Relaxed structures from a DFT study of cyclo[CH(SiH3)CHCHCHCH] adsorbed on Co/Si-terminated CoSi2(110)

They can include metastable forms and reference structures, such as a clean host or a free molecule. Learned potentials proposed many of the starting structures, and made any amorphous part.

A slab (C5Co30H8Si61), relaxed in rev-vdW-DF2 with the first 54 atoms held:
104
Lattice="11.3475 0 0 -3.7825 10.6985 0 0 0 25" pbc="T T F"
Co 0 0 6
Si 6.935 0.446 6
Si 9.456 1.337 6
Co 5.043 1.783 6
Si 0.63 2.229 6
Si 3.152 3.12 6
Co -1.261 3.566 6
Si 5.674 4.012 6
Si 8.195 4.904 6
Co 3.783 5.349 6
Si -0.63 5.795 6
Si 1.891 6.687 6
Co -2.522 7.132 6
Si 4.413 7.578 6
Si 6.935 8.47 6
Co 2.522 8.915 6
Si -1.891 9.361 6
Si 0.63 10.253 6
Si 1.261 0.446 7.891
Co 8.195 0.892 7.891
Si 3.783 1.337 7.891
Si 6.304 2.229 7.891
Co 1.891 2.675 7.891
Si 8.826 3.12 7.891
Si 0 4.012 7.891
Co 6.935 4.458 7.891
Si 2.522 4.904 7.891
Si 5.043 5.795 7.891
Co 0.63 6.241 7.891
Si 7.565 6.687 7.891
Si -1.261 7.578 7.891
Co 5.674 8.024 7.891
Si 1.261 8.47 7.891
Si 3.782 9.361 7.891
Co -0.63 9.807 7.891
Si 6.304 10.253 7.891
Co 0 0 9.783
Si 6.935 0.446 9.783
Si 9.456 1.337 9.783
Co 5.043 1.783 9.783
Si 0.63 2.229 9.783
Si 3.152 3.12 9.783
Co -1.261 3.566 9.783
Si 5.674 4.012 9.783
Si 8.195 4.904 9.783
Co 3.783 5.349 9.783
Si -0.63 5.795 9.783
Si 1.891 6.687 9.783
Co -2.522 7.132 9.783
Si 4.413 7.578 9.783
Si 6.935 8.47 9.783
Co 2.522 8.915 9.783
Si -1.891 9.361 9.783
Si 0.63 10.253 9.783
Co 1.868 2.678 11.608
Co 6.915 4.444 11.603
Co 0.667 6.245 11.594
Co -0.641 9.799 11.619
Si 1.283 0.456 11.665
Si 3.755 1.336 11.689
Si 6.284 2.231 11.685
Si 8.812 3.155 11.689
Si 0.001 4.048 11.66
Si 2.535 4.887 11.687
Si 5.047 5.786 11.674
Si 7.581 6.642 11.692
Si -1.227 7.548 11.659
Si 1.255 8.475 11.666
Si 3.796 9.367 11.665
Co 8.26 0.898 11.773
Co 5.73 8.058 11.768
Si 6.405 10.287 11.836
Si 6.753 0.426 13.384
Si 4.281 7.495 13.403
Si 0.599 2.415 13.539
Co -1.307 3.79 13.525
Si 5.687 3.999 13.538
Co 3.785 5.294 13.54
Co -2.406 6.925 13.527
Co 2.475 8.905 13.513
Si -1.804 9.192 13.526
Si 9.559 1.468 13.607
Co 4.962 1.794 13.555
Si 3.017 3.084 13.588
Si 7.983 4.821 13.646
Si -0.367 5.881 13.639
Si 1.883 6.651 13.583
Si 7.097 8.428 13.605
Si 0.546 10.231 13.594
Co 0.273 0.092 13.681
H 4.57 9.642 14.865
C 9.58 0.698 15.432
C 6.627 9.038 15.432
C 5.359 9.917 15.588
C 11.071 0.64 15.658
C 7.753 10.017 15.657
H 9.054 1.393 16.11
H 0.286 1.471 16.085
H 6.652 8.167 16.109
H -2.636 9.722 16.085
Si 4.582 9.645 17.296
H 4.19 8.212 17.447
H 3.381 10.52 17.444
H 5.588 9.999 18.343

A slab (C5Co30H8Si61), relaxed in rev-vdW-DF2 with the first 54 atoms held:
104
Lattice="11.3475 0 0 -3.7825 10.6985 0 0 0 25" pbc="T T F"
Co 0 0 6
Si 6.935 0.446 6
Si 9.456 1.337 6
Co 5.043 1.783 6
Si 0.63 2.229 6
Si 3.152 3.12 6
Co -1.261 3.566 6
Si 5.674 4.012 6
Si 8.195 4.904 6
Co 3.783 5.349 6
Si -0.63 5.795 6
Si 1.891 6.687 6
Co -2.522 7.132 6
Si 4.413 7.578 6
Si 6.935 8.47 6
Co 2.522 8.915 6
Si -1.891 9.361 6
Si 0.63 10.253 6
Si 1.261 0.446 7.891
Co 8.195 0.892 7.891
Si 3.783 1.337 7.891
Si 6.304 2.229 7.891
Co 1.891 2.675 7.891
Si 8.826 3.12 7.891
Si 0 4.012 7.891
Co 6.935 4.458 7.891
Si 2.522 4.904 7.891
Si 5.043 5.795 7.891
Co 0.63 6.241 7.891
Si 7.565 6.687 7.891
Si -1.261 7.578 7.891
Co 5.674 8.024 7.891
Si 1.261 8.47 7.891
Si 3.782 9.361 7.891
Co -0.63 9.807 7.891
Si 6.304 10.253 7.891
Co 0 0 9.783
Si 6.935 0.446 9.783
Si 9.456 1.337 9.783
Co 5.043 1.783 9.783
Si 0.63 2.229 9.783
Si 3.152 3.12 9.783
Co -1.261 3.566 9.783
Si 5.674 4.012 9.783
Si 8.195 4.904 9.783
Co 3.783 5.349 9.783
Si -0.63 5.795 9.783
Si 1.891 6.687 9.783
Co -2.522 7.132 9.783
Si 4.413 7.578 9.783
Si 6.935 8.47 9.783
Co 2.522 8.915 9.783
Si -1.891 9.361 9.783
Si 0.63 10.253 9.783
Co 8.168 0.887 11.589
Co 1.912 2.689 11.618
Co 6.935 4.434 11.631
Co 5.659 8.04 11.624
Si 1.234 0.484 11.69
Si 3.792 1.39 11.697
Si 6.263 2.227 11.741
Si 8.845 3.1 11.705
Si 0.003 3.993 11.701
Si 2.552 4.906 11.693
Si 5.052 5.796 11.68
Co 0.633 6.241 11.678
Si 7.546 6.677 11.684
Si -1.279 7.558 11.689
Si 1.285 8.441 11.686
Si 3.749 9.344 11.736
Co -0.634 9.811 11.721
Si 6.294 10.276 11.697
Si 0.734 10.289 13.335
Si -2.066 9.334 13.442
Si 7.049 0.488 13.502
Co 3.828 5.362 13.542
Si -0.685 5.748 13.526
Si 1.956 6.693 13.504
Co 8.787 7.109 13.547
Co 11.304 0.086 13.563
Si 9.314 1.297 13.612
Si 0.781 2.28 13.599
Si 3.151 3.138 13.561
Co -1.224 3.486 13.575
Si 5.742 3.993 13.585
Si 8.174 4.838 13.572
Si 4.455 7.627 13.576
Si 6.867 8.49 13.58
Co 5.087 1.705 13.768
Co 2.505 8.995 13.77
C 4.33 0.35 15.297
C 1.063 9.585 15.297
H 3.277 0.531 15.529
H 0.356 8.786 15.533
C 5.415 1.189 15.769
C 2.435 9.612 15.769
H 7.529 0.657 16.216
C 6.495 0.291 16.34
H 5.204 2.14 16.266
H 2.868 8.741 16.268
Si 6.188 0.183 18.23
H 1.017 10.388 18.463
H 6.351 1.538 18.832
H 3.387 9.933 18.832

A slab (C5Co30H8Si61), relaxed in rev-vdW-DF2 with the first 54 atoms held:
104
Lattice="11.3475 0 0 -3.7825 10.6985 0 0 0 25" pbc="T T F"
Co 0 0 6
Si 6.935 0.446 6
Si 9.456 1.337 6
Co 5.043 1.783 6
Si 0.63 2.229 6
Si 3.152 3.12 6
Co -1.261 3.566 6
Si 5.674 4.012 6
Si 8.195 4.904 6
Co 3.783 5.349 6
Si -0.63 5.795 6
Si 1.891 6.687 6
Co -2.522 7.132 6
Si 4.413 7.578 6
Si 6.935 8.47 6
Co 2.522 8.915 6
Si -1.891 9.361 6
Si 0.63 10.253 6
Si 1.261 0.446 7.891
Co 8.195 0.892 7.891
Si 3.783 1.337 7.891
Si 6.304 2.229 7.891
Co 1.891 2.675 7.891
Si 8.826 3.12 7.891
Si 0 4.012 7.891
Co 6.935 4.458 7.891
Si 2.522 4.904 7.891
Si 5.043 5.795 7.891
Co 0.63 6.241 7.891
Si 7.565 6.687 7.891
Si -1.261 7.578 7.891
Co 5.674 8.024 7.891
Si 1.261 8.47 7.891
Si 3.782 9.361 7.891
Co -0.63 9.807 7.891
Si 6.304 10.253 7.891
Co 0 0 9.783
Si 6.935 0.446 9.783
Si 9.456 1.337 9.783
Co 5.043 1.783 9.783
Si 0.63 2.229 9.783
Si 3.152 3.12 9.783
Co -1.261 3.566 9.783
Si 5.674 4.012 9.783
Si 8.195 4.904 9.783
Co 3.783 5.349 9.783
Si -0.63 5.795 9.783
Si 1.891 6.687 9.783
Co -2.522 7.132 9.783
Si 4.413 7.578 9.783
Si 6.935 8.47 9.783
Co 2.522 8.915 9.783
Si -1.891 9.361 9.783
Si 0.63 10.253 9.783
Co 8.163 0.88 11.589
Co 1.915 2.691 11.587
Co 6.941 4.438 11.623
Co 0.645 6.215 11.632
Si 7.552 6.653 11.643
Si -1.224 7.562 11.645
Si 1.219 0.492 11.749
Si 3.787 1.365 11.695
Si 6.287 2.221 11.704
Si 8.836 3.102 11.677
Si 0.001 3.988 11.677
Si 2.558 4.906 11.71
Si 5.055 5.787 11.684
Co 5.702 8.055 11.747
Si 1.249 8.454 11.68
Si 3.757 9.368 11.697
Co -0.675 9.819 11.75
Si 6.305 10.306 11.745
Co -2.496 7.057 13.414
Si 5.747 4.059 13.548
Si 8.259 4.823 13.538
Si -0.639 5.69 13.522
Si 1.858 6.663 13.543
Si 4.314 7.54 13.451
Si 0.715 10.314 13.46
Si 6.947 0.461 13.59
Si 9.21 1.326 13.565
Co 5.045 1.824 13.569
Si 0.823 2.38 13.573
Si 3.121 3.109 13.579
Co 10.134 3.421 13.562
Co 3.814 5.337 13.578
Si 7.009 8.54 13.572
Co 2.487 8.903 13.564
Si -1.997 9.368 13.573
Co 11.235 0.306 13.687
C 6.941 8.801 15.524
C -2.118 9.617 15.528
C 0.708 0.09 15.619
H 8.711 7.454 15.647
C 6.941 10.313 15.617
H 9.881 0.161 16.04
H 1.014 1.046 16.044
H 6.111 8.294 16.035
C 8.36 8.437 16.039
H -1.156 9.751 16.04
Si 8.406 8.297 17.936
H 7.504 7.188 18.365
H -1.542 8.006 18.369
H 7.952 9.572 18.565

A slab (C5Co30H8Si61), relaxed in rev-vdW-DF2 with the first 54 atoms held:
104
Lattice="11.3475 0 0 -3.7825 10.6985 0 0 0 25" pbc="T T F"
Co 0 0 6
Si 6.935 0.446 6
Si 9.456 1.337 6
Co 5.043 1.783 6
Si 0.63 2.229 6
Si 3.152 3.12 6
Co -1.261 3.566 6
Si 5.674 4.012 6
Si 8.195 4.904 6
Co 3.783 5.349 6
Si -0.63 5.795 6
Si 1.891 6.687 6
Co -2.522 7.132 6
Si 4.413 7.578 6
Si 6.935 8.47 6
Co 2.522 8.915 6
Si -1.891 9.361 6
Si 0.63 10.253 6
Si 1.261 0.446 7.891
Co 8.195 0.892 7.891
Si 3.783 1.337 7.891
Si 6.304 2.229 7.891
Co 1.891 2.675 7.891
Si 8.826 3.12 7.891
Si 0 4.012 7.891
Co 6.935 4.458 7.891
Si 2.522 4.904 7.891
Si 5.043 5.795 7.891
Co 0.63 6.241 7.891
Si 7.565 6.687 7.891
Si -1.261 7.578 7.891
Co 5.674 8.024 7.891
Si 1.261 8.47 7.891
Si 3.782 9.361 7.891
Co -0.63 9.807 7.891
Si 6.304 10.253 7.891
Co 0 0 9.783
Si 6.935 0.446 9.783
Si 9.456 1.337 9.783
Co 5.043 1.783 9.783
Si 0.63 2.229 9.783
Si 3.152 3.12 9.783
Co -1.261 3.566 9.783
Si 5.674 4.012 9.783
Si 8.195 4.904 9.783
Co 3.783 5.349 9.783
Si -0.63 5.795 9.783
Si 1.891 6.687 9.783
Co -2.522 7.132 9.783
Si 4.413 7.578 9.783
Si 6.935 8.47 9.783
Co 2.522 8.915 9.783
Si -1.891 9.361 9.783
Si 0.63 10.253 9.783
Si 3.746 1.373 11.646
Co 1.867 2.684 11.649
Co 6.927 4.457 11.611
Co 0.628 6.23 11.605
Co 5.677 8.019 11.619
Si 1.242 0.456 11.693
Co 8.208 0.901 11.697
Si 6.271 2.239 11.714
Si 8.827 3.153 11.687
Si -0.028 4.023 11.709
Si 2.529 4.915 11.685
Si 5.027 5.795 11.693
Si 7.568 6.678 11.706
Si -1.268 7.54 11.702
Si 1.282 8.425 11.675
Si 3.783 9.324 11.709
Co -0.626 9.803 11.747
Si 6.317 10.235 11.683
Si 0.793 10.303 13.374
Si 6.977 0.464 13.494
Si 9.552 1.409 13.462
Si 3.122 3.155 13.527
Si 5.665 4.024 13.524
Si 1.853 6.619 13.548
Si -2.016 9.276 13.466
Co 4.944 1.784 13.594
Si 0.618 2.246 13.554
Co 10.058 3.634 13.584
Si 8.074 4.827 13.568
Co 3.772 5.362 13.551
Si -0.523 5.847 13.588
Co 8.826 7.05 13.584
Si 4.455 7.595 13.563
Si 6.883 8.416 13.585
Co 2.521 8.884 13.645
Co 7.554 10.688 13.564
C 5.147 0.477 15.305
C 1.349 9.618 15.279
C 6.66 0.758 15.4
H 0.441 9.082 15.587
H 6.917 1.767 15.748
C 2.659 9.118 15.68
H 4.57 10.157 15.955
H 4.476 0.903 16.063
H 2.732 8.148 16.181
C 3.494 10.277 16.177
Si 3.323 10.485 18.065
H 1.884 10.666 18.421
H 7.877 0.986 18.505
H 3.845 9.271 18.757

A slab (C5Co30H8Si61), relaxed in rev-vdW-DF2 with the first 54 atoms held:
104
Lattice="11.3475 0 0 -3.7825 10.6985 0 0 0 25" pbc="T T F"
Co 0 0 6
Si 6.935 0.446 6
Si 9.456 1.337 6
Co 5.043 1.783 6
Si 0.63 2.229 6
Si 3.152 3.12 6
Co -1.261 3.566 6
Si 5.674 4.012 6
Si 8.195 4.904 6
Co 3.783 5.349 6
Si -0.63 5.795 6
Si 1.891 6.687 6
Co -2.522 7.132 6
Si 4.413 7.578 6
Si 6.935 8.47 6
Co 2.522 8.915 6
Si -1.891 9.361 6
Si 0.63 10.253 6
Si 1.261 0.446 7.891
Co 8.195 0.892 7.891
Si 3.783 1.337 7.891
Si 6.304 2.229 7.891
Co 1.891 2.675 7.891
Si 8.826 3.12 7.891
Si 0 4.012 7.891
Co 6.935 4.458 7.891
Si 2.522 4.904 7.891
Si 5.043 5.795 7.891
Co 0.63 6.241 7.891
Si 7.565 6.687 7.891
Si -1.261 7.578 7.891
Co 5.674 8.024 7.891
Si 1.261 8.47 7.891
Si 3.782 9.361 7.891
Co -0.63 9.807 7.891
Si 6.304 10.253 7.891
Co 0 0 9.783
Si 6.935 0.446 9.783
Si 9.456 1.337 9.783
Co 5.043 1.783 9.783
Si 0.63 2.229 9.783
Si 3.152 3.12 9.783
Co -1.261 3.566 9.783
Si 5.674 4.012 9.783
Si 8.195 4.904 9.783
Co 3.783 5.349 9.783
Si -0.63 5.795 9.783
Si 1.891 6.687 9.783
Co -2.522 7.132 9.783
Si 4.413 7.578 9.783
Si 6.935 8.47 9.783
Co 2.522 8.915 9.783
Si -1.891 9.361 9.783
Si 0.63 10.253 9.783
Co 8.202 0.872 11.623
Co 1.906 2.648 11.632
Si 8.812 3.086 11.643
Si 0.037 3.995 11.645
Co 5.641 8.012 11.589
Co -0.607 9.823 11.587
Si 1.262 0.421 11.677
Si 3.818 1.339 11.71
Si 6.316 2.22 11.684
Co 6.963 4.488 11.747
Si 2.51 4.888 11.68
Si 5.018 5.802 11.697
Si 7.565 6.74 11.745
Si -1.304 7.624 11.75
Si 1.265 8.497 11.695
Si 3.765 9.353 11.704
Si 6.314 10.233 11.677
Co 0.586 6.252 11.75
Co -1.235 3.49 13.414
Si 7.008 0.492 13.548
Si 9.52 1.256 13.538
Si 0.622 2.122 13.522
Si 3.119 3.096 13.543
Si 5.575 3.973 13.45
Si 1.975 6.748 13.461
Co 5.075 1.769 13.578
Si 8.27 4.973 13.572
Co 3.748 5.336 13.563
Si -0.737 5.801 13.574
Si 4.424 7.593 13.589
Si 6.687 8.457 13.566
Co 2.523 8.956 13.569
Si -1.7 9.511 13.573
Si 0.599 10.24 13.579
Co 7.612 10.552 13.562
Co 8.713 7.436 13.688
C 8.202 5.229 15.524
C -0.858 6.048 15.528
H -1.373 3.883 15.648
C 8.2 6.742 15.617
C -1.816 7.218 15.621
H 7.371 4.722 16.033
C 9.621 4.866 16.04
H 0.105 6.182 16.04
H 7.357 7.287 16.04
H -1.511 8.174 16.046
Si 9.668 4.724 17.938
H 8.782 3.6 18.363
H -0.277 4.455 18.372
H 9.192 5.992 18.566
